Relaxed point defects in Ge2AsGa2Te (P-3m1)

Each is one defect in a periodic cell, named by the atoms that it adds and removes. Nearby atoms may have rearranged, and its site needn't be the most stable one. Unless it was free, the lattice is the bulk crystal's, which may come from another functional.

One Ge vacancy (As14Ga28Ge27Te14), relaxed in r2SCAN:
83
Lattice="-8.0721 -6.9906 0 -2.018 10.4859 0 2.018 3.4953 -21.9509" pbc="T T T"
Ge -6.078 3.517 -20.697
Ge -2.017 3.476 -20.698
Ge -4.004 7.011 -20.695
Ge -2.031 10.488 -20.703
Ge -6.048 -3.182 -20.576
Ge -4.341 -0.138 -20.633
Ge 0.283 6.849 -20.626
Ge -4.063 2.26 -19.955
Ge 0.065 2.381 -19.932
Ge -1.923 5.841 -19.943
Ge -6.095 5.89 -19.937
Ge 0.005 9.241 -19.943
Ge -4.14 9.363 -19.941
As -6.075 -1.229 -17.738
As -4.061 2.3 -17.514
As -0.014 2.315 -17.496
As -6.052 5.815 -17.5
As -2.012 5.796 -17.506
As -4.065 9.297 -17.505
As -0.003 9.293 -17.506
Ga -6.067 1.035 -16.737
Ga -2.04 1.141 -16.665
Ga -8.076 4.646 -16.667
Ga -4.039 4.633 -16.668
Ga 0.065 4.674 -16.688
Ga -2.03 8.131 -16.671
Ga -6.142 8.173 -16.699
Ga -4.064 -2.339 -14.209
Ga -6.066 1.103 -14.238
Ga -2.021 1.148 -14.215
Ga -8.076 4.634 -14.217
Ga -4.041 4.639 -14.22
Ga 0.011 4.642 -14.203
Ga -2.038 8.136 -14.22
Te -8.072 2.296 -12.952
Te -4.062 2.301 -12.956
Te -6.062 -1.187 -12.909
Te -0.003 2.307 -12.929
Te -6.057 5.809 -12.941
Te -2.022 5.801 -12.939
Te -4.05 9.301 -12.933
Te -6.046 1.181 -9.051
Te -2.012 8.172 -9.056
Te -4.027 -2.32 -9.05
Te -2.015 1.178 -9.049
Te -8.062 4.671 -9.047
Te -4.026 4.675 -9.048
Te 0.005 4.679 -9.042
Ga -6.041 -1.149 -7.763
Ga -8.067 2.34 -7.762
Ga -4.03 2.346 -7.76
Ga 0.007 2.343 -7.766
Ga -6.044 5.836 -7.759
Ga -2.013 5.851 -7.758
Ga -4.029 9.334 -7.762
Ga -6.04 -1.15 -5.311
Ga -2.006 -1.15 -5.305
Ga -8.065 2.34 -5.305
Ga -4.027 2.347 -5.305
Ga 0.009 2.344 -5.312
Ga -6.045 5.838 -5.303
Ga -2.011 5.849 -5.299
As -8.062 -2.313 -4.454
As -4.028 -2.322 -4.439
As -6.045 1.178 -4.442
As -2.009 1.179 -4.445
As -8.064 4.67 -4.445
As -4.02 4.674 -4.433
As -2.013 8.184 -4.422
Ge -8.066 -2.335 -2.019
Ge -4.043 -2.315 -1.999
Ge -6.049 1.178 -2.003
Ge -1.997 1.191 -2.005
Ge -8.082 4.688 -2.004
Ge -4.025 4.666 -1.99
Ge -2.01 8.191 -1.973
Ge -8.071 0.005 -1.203
Ge -4.022 0.016 -1.203
Ge -6.056 3.512 -1.2
Ge -4.035 7.006 -1.199
Ge -6.058 -3.484 -1.144
Ge -1.997 3.504 -1.143
Ge -2.014 10.534 -1.117
